Relaxed structures from a DFT study of a vacancy of Al next to interstitial H in Al2O3 (R-3c)

They can include metastable forms, forms that only their symmetry keeps from distorting, and reference structures, such as a clean host or a free molecule. Many lattices were held, and may come from another functional. Learned potentials proposed many of the starting structures, and made any amorphous part.

A supercell with the defect (31 Al, 1 H and 48 O atoms, charge -2), relaxed in r2SCAN:
80
Lattice="4.7596 8.2438 0 9.5191 0 0 4.7596 -2.7479 -8.6642" pbc="T T T"
Al 9.514 0 -8.445
Al 14.277 0.002 -8.439
Al 11.887 4.112 -8.393
Al 16.659 4.12 -8.442
O 10.344 -1.376 -7.692
O 12.672 -0.04 -7.703
O 17.416 5.527 -7.685
O 5.685 -1.371 -7.586
O 7.857 -0.109 -7.59
O 10.24 1.489 -7.587
O 15.018 1.497 -7.591
O 8.059 2.736 -7.597
O 12.817 2.739 -7.572
O 10.232 4.024 -7.577
O 15.006 4.015 -7.579
O 12.626 5.608 -7.584
Al 14.33 5.563 -6.781
Al 11.893 1.203 -6.717
Al 7.143 1.377 -6.741
Al 9.386 5.573 -6.726
Al 7.127 -1.394 -6.262
Al 9.554 2.761 -6.266
Al 14.255 2.751 -6.27
H 16.315 6.277 -5.485
O 4.128 -1.53 -5.363
O 8.802 -1.485 -5.42
O 6.418 0.113 -5.418
O 11.132 0.208 -5.364
O 8.587 1.39 -5.419
O 13.369 1.372 -5.417
O 6.403 2.642 -5.418
O 11.179 2.675 -5.411
O 8.788 4.213 -5.409
O 13.585 4.252 -5.409
O 11.025 5.479 -5.405
O 15.749 5.474 -5.391
Al 4.725 -0.036 -4.605
Al 9.547 0.014 -4.601
Al 11.912 4.119 -4.584
Al 7.173 4.088 -4.545
Al 7.131 1.354 -4.1
Al 11.874 1.365 -4.118
Al 9.541 5.517 -4.114
Al 14.259 5.502 -4.081
O 8.068 -0.005 -3.265
O 5.487 1.26 -3.262
O 7.859 2.849 -3.251
O 12.629 2.865 -3.262
O 5.678 4.124 -3.253
O 15.014 6.977 -3.254
O 3.304 -0.002 -3.244
O 10.24 1.277 -3.217
O 10.442 4.125 -3.246
O 7.865 5.375 -3.246
O 12.625 5.385 -3.244
O 10.264 6.982 -3.218
Al 4.763 2.738 -2.408
Al 9.51 2.75 -2.396
Al 7.145 6.872 -2.405
Al 11.902 6.884 -2.394
Al 4.775 0.005 -1.93
Al 9.508 0.016 -1.924
Al 7.135 4.11 -1.904
Al 11.894 4.123 -1.937
O 1.645 -0.12 -1.082
O 6.416 -0.117 -1.094
O 3.991 1.492 -1.131
O 8.793 1.494 -1.093
O 6.201 2.75 -1.099
O 10.983 2.756 -1.081
O 4.023 4.015 -1.092
O 8.813 4.039 -1.129
O 6.412 5.606 -1.078
O 11.17 5.601 -1.079
O 13.371 6.838 -1.132
O 8.594 6.875 -1.078
Al 2.374 1.368 -0.24
Al 4.758 5.5 -0.231
Al 9.51 5.501 -0.234
Al 7.138 1.371 -0.037

A supercell with the defect (31 Al, 1 H and 48 O atoms, charge -2), relaxed in HSE06:
80
Lattice="4.7596 8.2438 0 9.5191 0 0 4.7596 -2.7479 -8.6642" pbc="T T T"
Al 9.513 0 -8.445
Al 14.277 0.003 -8.438
Al 11.886 4.112 -8.392
Al 16.659 4.12 -8.441
O 10.343 -1.376 -7.694
O 12.672 -0.039 -7.704
O 17.416 5.528 -7.686
O 5.684 -1.37 -7.585
O 7.856 -0.109 -7.59
O 10.24 1.489 -7.587
O 15.018 1.497 -7.591
O 8.059 2.736 -7.597
O 12.818 2.739 -7.572
O 10.232 4.023 -7.577
O 15.005 4.015 -7.579
O 12.625 5.608 -7.585
Al 14.328 5.563 -6.784
Al 11.893 1.203 -6.718
Al 7.144 1.378 -6.742
Al 9.385 5.574 -6.726
Al 7.127 -1.394 -6.261
Al 9.555 2.762 -6.265
Al 14.255 2.751 -6.269
H 16.313 6.27 -5.482
O 4.133 -1.533 -5.361
O 8.803 -1.486 -5.42
O 6.419 0.113 -5.418
O 11.132 0.213 -5.363
O 8.586 1.391 -5.419
O 13.369 1.372 -5.418
O 6.403 2.641 -5.418
O 11.18 2.676 -5.411
O 8.788 4.213 -5.409
O 13.585 4.252 -5.409
O 11.027 5.478 -5.405
O 15.749 5.471 -5.39
Al 4.726 -0.036 -4.605
Al 9.546 0.015 -4.602
Al 11.913 4.119 -4.585
Al 7.174 4.086 -4.544
Al 7.131 1.354 -4.099
Al 11.873 1.365 -4.117
Al 9.542 5.517 -4.112
Al 14.259 5.502 -4.079
O 8.069 -0.005 -3.266
O 5.487 1.26 -3.262
O 7.858 2.849 -3.251
O 12.629 2.865 -3.262
O 5.678 4.124 -3.252
O 15.015 6.977 -3.255
O 3.305 -0.003 -3.244
O 10.24 1.278 -3.216
O 10.442 4.126 -3.245
O 7.865 5.374 -3.246
O 12.626 5.385 -3.243
O 10.265 6.982 -3.217
Al 4.763 2.738 -2.409
Al 9.51 2.75 -2.396
Al 7.146 6.872 -2.406
Al 11.902 6.885 -2.394
Al 4.775 0.005 -1.929
Al 9.508 0.017 -1.922
Al 7.134 4.11 -1.902
Al 11.894 4.123 -1.936
O 1.646 -0.12 -1.082
O 6.416 -0.118 -1.094
O 3.99 1.492 -1.132
O 8.793 1.495 -1.093
O 6.2 2.751 -1.1
O 10.983 2.756 -1.081
O 4.022 4.015 -1.091
O 8.813 4.04 -1.128
O 6.412 5.607 -1.078
O 11.17 5.601 -1.078
O 13.371 6.839 -1.132
O 8.593 6.875 -1.078
Al 2.373 1.368 -0.241
Al 4.758 5.5 -0.232
Al 9.51 5.502 -0.235
Al 7.138 1.372 -0.037

A supercell with the defect (31 Al, 1 H and 48 O atoms, charge -2), relaxed in PBEsol:
80
Lattice="4.7596 8.2438 0 9.5191 0 0 4.7596 -2.7479 -8.6642" pbc="T T T"
Al 9.513 0 -8.444
Al 14.278 0.002 -8.437
Al 11.887 4.112 -8.388
Al 16.659 4.119 -8.441
O 10.348 -1.374 -7.689
O 12.672 -0.043 -7.7
O 17.412 5.53 -7.682
O 5.685 -1.372 -7.585
O 7.855 -0.11 -7.59
O 10.24 1.49 -7.588
O 15.017 1.498 -7.591
O 8.06 2.735 -7.597
O 12.815 2.735 -7.57
O 10.23 4.025 -7.576
O 15.005 4.013 -7.579
O 12.628 5.609 -7.582
Al 14.335 5.563 -6.779
Al 11.893 1.205 -6.719
Al 7.142 1.377 -6.743
Al 9.386 5.572 -6.727
Al 7.128 -1.394 -6.261
Al 9.552 2.76 -6.265
Al 14.255 2.75 -6.268
H 16.337 6.303 -5.483
O 4.106 -1.533 -5.364
O 8.8 -1.486 -5.418
O 6.416 0.113 -5.419
O 11.141 0.191 -5.367
O 8.586 1.389 -5.419
O 13.368 1.373 -5.415
O 6.403 2.641 -5.419
O 11.183 2.667 -5.416
O 8.789 4.212 -5.408
O 13.588 4.256 -5.411
O 11.017 5.479 -5.409
O 15.756 5.488 -5.393
Al 4.723 -0.039 -4.607
Al 9.548 0.013 -4.603
Al 11.913 4.119 -4.588
Al 7.169 4.093 -4.55
Al 7.13 1.355 -4.098
Al 11.876 1.362 -4.116
Al 9.537 5.514 -4.112
Al 14.262 5.505 -4.08
O 8.069 -0.006 -3.267
O 5.485 1.258 -3.263
O 7.857 2.85 -3.251
O 12.629 2.865 -3.264
O 5.679 4.125 -3.255
O 15.012 6.98 -3.251
O 3.305 -0.002 -3.241
O 10.24 1.275 -3.22
O 10.443 4.123 -3.25
O 7.864 5.373 -3.243
O 12.623 5.384 -3.247
O 10.261 6.982 -3.221
Al 4.763 2.739 -2.412
Al 9.51 2.749 -2.4
Al 7.145 6.872 -2.405
Al 11.901 6.884 -2.398
Al 4.774 0.007 -1.927
Al 9.507 0.015 -1.921
Al 7.136 4.109 -1.902
Al 11.894 4.122 -1.937
O 1.645 -0.122 -1.08
O 6.418 -0.116 -1.095
O 3.99 1.494 -1.132
O 8.79 1.494 -1.094
O 6.201 2.746 -1.1
O 10.982 2.754 -1.082
O 4.024 4.014 -1.093
O 8.816 4.038 -1.13
O 6.413 5.607 -1.078
O 11.169 5.602 -1.081
O 13.369 6.836 -1.133
O 8.592 6.876 -1.076
Al 2.373 1.367 -0.241
Al 4.759 5.5 -0.233
Al 9.51 5.501 -0.235
Al 7.138 1.371 -0.043

A supercell with the defect (31 Al, 1 H and 48 O atoms, charge -2), relaxed in RPBE:
80
Lattice="4.7596 8.2438 0 9.5191 0 0 4.7596 -2.7479 -8.6642" pbc="T T T"
Al 9.514 0 -8.443
Al 14.278 0.002 -8.437
Al 11.887 4.112 -8.388
Al 16.659 4.12 -8.44
O 10.35 -1.369 -7.682
O 12.676 -0.047 -7.692
O 17.409 5.528 -7.677
O 5.682 -1.372 -7.586
O 7.858 -0.106 -7.59
O 10.243 1.487 -7.588
O 15.02 1.494 -7.591
O 8.056 2.735 -7.597
O 12.81 2.734 -7.57
O 10.231 4.031 -7.576
O 15.006 4.017 -7.579
O 12.63 5.605 -7.582
Al 14.336 5.565 -6.78
Al 11.893 1.202 -6.718
Al 7.143 1.377 -6.743
Al 9.384 5.574 -6.727
Al 7.128 -1.394 -6.261
Al 9.553 2.76 -6.266
Al 14.255 2.751 -6.269
H 16.333 6.299 -5.484
O 4.099 -1.528 -5.368
O 8.799 -1.482 -5.419
O 6.414 0.109 -5.42
O 11.144 0.181 -5.37
O 8.591 1.389 -5.42
O 13.373 1.373 -5.416
O 6.401 2.646 -5.42
O 11.181 2.669 -5.416
O 8.787 4.208 -5.408
O 13.587 4.253 -5.411
O 11.02 5.479 -5.41
O 15.763 5.49 -5.399
Al 4.722 -0.04 -4.609
Al 9.55 0.013 -4.606
Al 11.912 4.119 -4.588
Al 7.17 4.093 -4.549
Al 7.13 1.355 -4.098
Al 11.876 1.36 -4.118
Al 9.535 5.516 -4.114
Al 14.261 5.506 -4.08
O 8.066 -0.006 -3.268
O 5.487 1.262 -3.263
O 7.859 2.846 -3.252
O 12.631 2.861 -3.265
O 5.675 4.126 -3.256
O 10.438 4.124 -3.25
O 15.016 6.976 -3.252
O 3.301 -0.002 -3.242
O 10.243 1.278 -3.221
O 7.867 5.376 -3.244
O 12.625 5.388 -3.247
O 10.263 6.979 -3.223
Al 4.763 2.739 -2.412
Al 9.51 2.749 -2.4
Al 7.145 6.872 -2.405
Al 11.9 6.885 -2.398
Al 4.774 0.007 -1.928
Al 9.507 0.015 -1.922
Al 7.136 4.109 -1.902
Al 11.893 4.122 -1.938
O 1.643 -0.118 -1.081
O 6.416 -0.11 -1.094
O 3.989 1.49 -1.131
O 8.786 1.49 -1.094
O 6.207 2.746 -1.099
O 10.986 2.754 -1.083
O 4.023 4.018 -1.094
O 8.813 4.041 -1.128
O 6.411 5.603 -1.078
O 11.167 5.599 -1.081
O 13.373 6.838 -1.132
O 8.597 6.876 -1.076
Al 2.374 1.367 -0.241
Al 4.759 5.5 -0.233
Al 9.51 5.501 -0.235
Al 7.138 1.372 -0.039
